Relaxed structures: I-4 ZnIn2Te4(100) on P-4m2 AlInP2(001) [zincblende (100)]

2 cells of ZnIn2Te4(100) on 10 of AlInP2(001), with [010] along [1-30]; the film is strained by +2.8% and +2.1% in the plane and −2.6% along its normal. The learned potential PET-MAD placed the film on the substrate, for up to three pairs of terminations. DFT then relaxed up to 6 Å on each side of the interface, with the rest of the substrate held and the rest of the film rigid, and the same atoms of each slab alone.

The interface (40 Al, 72 In, 80 P, 64 Te and 16 Zn atoms), relaxed in r2SCAN+rVV10:
272
Lattice="-3.9996 11.9988 0 -11.9988 -3.9996 0 0 0 60.48" pbc="T T F"
In -8.003 0.006 7.015
In -0.004 0.006 7.015
In -12.003 4.006 7.015
In -4.003 4.006 7.015
In -8.003 8.006 7.015
P -8.001 -2.346 7.317
P -12.001 -1.64 7.317
P -12 1.654 7.317
P -4.001 1.654 7.317
P -8.001 2.36 7.317
P -8.001 5.654 7.317
P -12.001 6.36 7.317
P -4.002 6.36 7.317
P -4.001 9.653 7.317
P -8.001 10.359 7.317
Al -10 -1.999 8.678
Al -6.002 -2 8.675
Al -10.002 1.999 8.675
Al -6.001 2.001 8.678
Al -2.003 1.999 8.675
Al -14.002 5.999 8.675
Al -10 6.001 8.678
Al -6.002 5.999 8.675
Al -2.001 6 8.678
Al -6.001 10 8.678
P -9.98 -0.001 9.997
P -6.015 0.001 9.995
P -1.981 -0.001 9.997
P -13.98 3.999 9.997
P -10.015 4.001 9.995
P -5.98 3.999 9.997
P -2.015 4.001 9.995
P -14.014 8 9.995
P -9.98 7.998 9.997
P -6.015 8 9.995
In -11.999 0 11.54
In -7.999 0 11.54
In -4 0 11.54
In 0 0 11.54
In -11.999 4 11.54
In -7.999 4 11.54
In -4 4 11.54
In -11.999 7.999 11.54
In -7.999 7.999 11.54
In -4 7.999 11.54
P -11.999 -2 13.09
P -7.999 -2 13.09
P -11.999 2 13.09
P -7.999 2 13.09
P -4 2 13.09
P -11.999 5.999 13.09
P -7.999 5.999 13.09
P -4 5.999 13.09
P -7.999 9.999 13.09
P -4 9.999 13.09
Al -9.999 -2 14.384
Al -5.999 -2 14.384
Al -9.999 2 14.384
Al -5.999 2 14.384
Al -2 2 14.384
Al -13.999 5.999 14.384
Al -9.999 5.999 14.384
Al -5.999 5.999 14.384
Al -2 5.999 14.384
Al -5.999 9.999 14.384
P -9.999 0 15.679
P -5.999 0 15.679
P -2 0 15.679
P -13.999 4 15.679
P -9.999 4 15.679
P -5.999 4 15.679
P -2 4 15.679
P -13.999 7.999 15.679
P -9.999 7.999 15.679
P -5.999 7.999 15.679
In -11.999 0 17.228
In -7.999 0 17.228
In -4 0 17.228
In 0 0 17.228
In -11.999 4 17.228
In -7.999 4 17.228
In -4 4 17.228
In -11.999 7.999 17.228
In -7.999 7.999 17.228
In -4 7.999 17.228
P -11.999 -2 18.778
P -7.999 -2 18.778
P -11.999 2 18.778
P -7.999 2 18.778
P -4 2 18.778
P -11.999 5.999 18.778
P -7.999 5.999 18.778
P -4 5.999 18.778
P -7.999 9.999 18.778
P -4 9.999 18.778
Al -9.999 -2 20.072
Al -5.999 -2 20.072
Al -9.999 2 20.072
Al -5.999 2 20.072
Al -2 2 20.072
Al -13.999 5.999 20.072
Al -9.999 5.999 20.072
Al -5.999 5.999 20.072
Al -2 5.999 20.072
Al -5.999 9.999 20.072
P -9.999 0 21.367
P -5.999 0 21.367
P -2 0 21.367
P -13.999 4 21.367
P -9.999 4 21.367
P -5.999 4 21.367
P -2 4 21.367
P -13.999 7.999 21.367
P -9.999 7.999 21.367
P -5.999 7.999 21.367
In -11.995 -0.112 22.865
In -4.001 -0.043 22.93
In -12 3.993 22.897
In -8.003 4.036 22.95
In -4.001 3.987 22.919
In -15.989 7.999 22.905
In -3.998 7.974 22.9
In -11.997 8.076 22.871
In -8.007 0.1 22.952
In -8.007 7.997 22.991
P -12.007 1.902 24.331
P -11.984 6.056 24.347
P -8.024 -1.95 24.431
P -3.907 9.982 24.4
P -12.016 -2.026 24.484
P -4.063 1.978 24.455
P -4.044 5.993 24.477
P -8.042 2.092 24.603
P -8.043 5.975 24.602
P -7.952 10.018 24.571
Al -1.978 5.9 25.634
Al -2.072 1.908 25.749
Al -13.916 6.122 25.698
Al -9.982 -2.097 25.779
Al -10.145 1.927 25.779
Al -10.145 6.104 25.808
Al -10.071 9.93 25.758
Al -5.821 10.11 25.776
Al -5.97 2.081 25.882
Al -5.998 5.951 25.889
P -13.391 3.956 26.8
P -11.133 3.963 26.98
P -2.353 3.962 27.027
P -5.398 8.032 26.988
P -9.701 -0.05 27.141
P -5.929 0.012 27.105
P -1.583 0.054 27.121
P -14.285 7.969 27.15
P -9.809 8.049 27.084
P -6.358 4.013 27.254
In -12.041 -0.174 27.534
In -12.055 7.944 28.149
In -3.637 -0.57 28.297
In -3.244 7.991 28.703
Te -6.837 8.641 28.923
Te -4.758 4.582 29.148
Te -6.83 0.854 29.323
In -10.554 3.491 29.438
Te -8.904 5.749 29.393
In -9.377 1.225 30.589
In -4.938 -0.84 30.726
In -11.067 7.256 30.664
Zn -4.83 8.761 30.695
Zn -3.429 3.161 30.949
In -6.86 4.933 31.04
Te -1.854 5.103 31.814
Te -3.875 11.031 31.775
Te -9.994 -1.193 31.939
Te -11.871 4.84 32.051
Te -9.814 9.084 32.436
Te -4.045 1.223 32.498
Te -7.781 2.763 32.546
Te -5.997 7.189 32.499
Zn -7.971 -1.939 33.606
In -11.908 0.002 33.635
In -1.788 -0.019 33.636
Zn -9.858 3.976 33.65
In -13.968 6.015 33.617
In -3.82 5.996 33.692
Te -6.852 0.101 34.915
Te -8.851 6.101 34.915
Te -4.909 3.802 35.054
Te -6.909 9.801 35.054
Te -11.038 2.186 35.236
Te -13.038 8.186 35.236
Te -0.807 1.971 35.373
Te -2.806 7.971 35.373
In -4.901 -0.983 36.644
In -8.888 1.021 36.64
Zn -2.909 3.009 36.641
In -6.901 5.017 36.644
In -10.888 7.021 36.64
Zn -4.909 9.008 36.641
Te -1.852 5.101 37.911
Te -3.852 11.1 37.911
Te -9.908 -1.198 38.05
Te -11.908 4.802 38.05
Te -4.039 1.187 38.232
Te -6.039 7.186 38.232
Te -7.806 2.971 38.369
Te -9.806 8.971 38.369
Zn -7.909 -1.99 39.637
In -11.9 0.017 39.64
In -1.889 0.021 39.636
Zn -9.909 4.009 39.637
In -13.9 6.017 39.64
In -3.888 6.021 39.636
Te -6.852 0.101 40.906
Te -8.851 6.101 40.906
Te -4.909 3.802 41.046
Te -6.909 9.801 41.046
Te -11.038 2.186 41.228
Te -13.038 8.186 41.228
Te -0.807 1.971 41.365
Te -2.806 7.971 41.365
In -4.901 -0.983 42.636
In -8.888 1.021 42.631
Zn -2.909 3.009 42.633
In -6.901 5.017 42.636
In -10.888 7.021 42.631
Zn -4.909 9.008 42.633
Te -1.852 5.101 43.902
Te -3.852 11.1 43.902
Te -9.908 -1.198 44.042
Te -11.908 4.802 44.042
Te -4.039 1.187 44.223
Te -6.039 7.186 44.223
Te -7.806 2.971 44.361
Te -9.806 8.971 44.361
Zn -7.909 -1.99 45.629
In -11.9 0.017 45.631
In -1.889 0.021 45.627
Zn -9.909 4.009 45.629
In -13.9 6.017 45.631
In -3.888 6.021 45.627
Te -6.852 0.101 46.898
Te -8.851 6.101 46.898
Te -4.909 3.802 47.037
Te -6.909 9.801 47.037
Te -11.038 2.186 47.219
Te -13.038 8.186 47.219
Te -0.807 1.971 47.356
Te -2.806 7.971 47.356
In -4.916 -1.01 48.627
In -8.869 1.027 48.614
Zn -2.946 2.993 48.608
In -6.916 4.989 48.627
In -10.868 7.027 48.614
Zn -4.946 8.992 48.608
Te -1.751 4.983 49.895
Te -3.751 10.983 49.895
Te -10.008 -1.125 49.997
Te -12.008 4.874 49.997
Te -4.044 1.162 50.244
Te -6.044 7.162 50.244
Te -7.844 2.985 50.387
Te -9.844 8.984 50.387
In -1.511 0.592 51.246
In -3.511 6.591 51.246
Zn -8.268 -2.525 51.311
Zn -10.268 3.475 51.311
In -11.817 0.084 51.875
In -13.817 6.084 51.875
Te -10.827 2.128 53.365
Te -0.921 2.055 53.428
Te -12.827 8.128 53.365
Te -2.921 8.055 53.428

The strained slab of I-4 ZnIn2Te4(100) alone (32 In, 64 Te and 16 Zn atoms), relaxed in r2SCAN+rVV10:
112
Lattice="-3.9996 11.9988 0 -11.9988 -3.9996 0 0 0 38.4" pbc="T T F"
Te -6.914 -0.097 6.913
Te -8.914 5.903 6.913
Te -4.754 3.943 6.976
Te -6.754 9.943 6.976
In -4.781 -1.006 8.432
In -6.781 4.994 8.432
Zn -3.514 3.186 9.026
Zn -5.514 9.185 9.026
In -8.226 0.794 9.08
In -10.226 6.793 9.08
Te -1.857 5.038 9.943
Te -3.857 11.037 9.943
Te -9.922 -1.195 10.075
Te -11.922 4.804 10.075
Te -4.065 1.026 10.342
Te -6.065 7.025 10.342
Te -7.792 3.124 10.44
Te -9.792 9.124 10.441
Zn -7.957 -2.02 11.715
In -11.913 -0.001 11.708
In -1.856 -0.005 11.709
Zn -9.957 3.979 11.715
In -13.913 5.998 11.708
In -3.856 5.995 11.709
Te -6.844 0.074 12.977
Te -8.844 6.074 12.977
Te -4.901 3.774 13.117
Te -6.901 9.774 13.117
Te -11.031 2.159 13.298
Te -13.031 8.159 13.298
Te -0.799 1.944 13.436
Te -2.799 7.943 13.436
In -4.894 -1.01 14.707
In -8.881 0.994 14.702
Zn -2.902 2.982 14.704
In -6.894 4.989 14.707
In -10.88 6.993 14.702
Zn -4.902 8.981 14.704
Te -1.845 5.074 15.973
Te -3.845 11.073 15.973
Te -9.901 -1.225 16.113
Te -11.901 4.774 16.113
Te -4.032 1.159 16.294
Te -6.031 7.159 16.294
Te -7.799 2.944 16.431
Te -9.798 8.943 16.431
Zn -7.902 -2.018 17.7
In -11.893 -0.01 17.702
In -1.881 -0.006 17.698
Zn -9.901 3.982 17.7
In -13.893 5.989 17.702
In -3.881 5.994 17.698
Te -6.844 0.074 18.969
Te -8.844 6.074 18.969
Te -4.901 3.774 19.108
Te -6.901 9.774 19.108
Te -11.031 2.159 19.29
Te -13.031 8.159 19.29
Te -0.799 1.944 19.427
Te -2.799 7.943 19.427
In -4.894 -1.01 20.698
In -8.881 0.994 20.694
Zn -2.902 2.982 20.695
In -6.894 4.989 20.698
In -10.88 6.993 20.694
Zn -4.902 8.981 20.695
Te -1.845 5.074 21.964
Te -3.845 11.073 21.964
Te -9.901 -1.225 22.104
Te -11.901 4.774 22.104
Te -4.032 1.159 22.286
Te -6.031 7.159 22.286
Te -7.799 2.944 22.423
Te -9.798 8.943 22.423
Zn -7.902 -2.018 23.691
In -11.893 -0.01 23.694
In -1.881 -0.006 23.689
Zn -9.901 3.982 23.691
In -13.893 5.989 23.694
In -3.881 5.994 23.689
Te -6.844 0.074 24.96
Te -8.844 6.074 24.96
Te -4.901 3.774 25.1
Te -6.901 9.774 25.1
Te -11.031 2.159 25.281
Te -13.031 8.159 25.281
Te -0.799 1.944 25.419
Te -2.799 7.943 25.419
In -4.909 -1.038 26.69
In -8.861 1 26.676
Zn -2.939 2.965 26.67
In -6.909 4.962 26.69
In -10.861 6.999 26.676
Zn -4.938 8.965 26.67
Te -1.744 4.956 27.958
Te -3.744 10.955 27.958
Te -10.001 -1.153 28.059
Te -12 4.847 28.059
Te -4.037 1.135 28.307
Te -6.036 7.134 28.307
Te -7.837 2.958 28.45
Te -9.837 8.957 28.45
In -1.504 0.565 29.308
In -3.503 6.564 29.308
Zn -8.261 -2.552 29.373
Zn -10.261 3.447 29.373
In -11.81 0.057 29.937
In -13.81 6.056 29.937
Te -10.82 2.101 31.427
Te -12.82 8.1 31.427
Te -0.914 2.028 31.49
Te -2.914 8.027 31.49
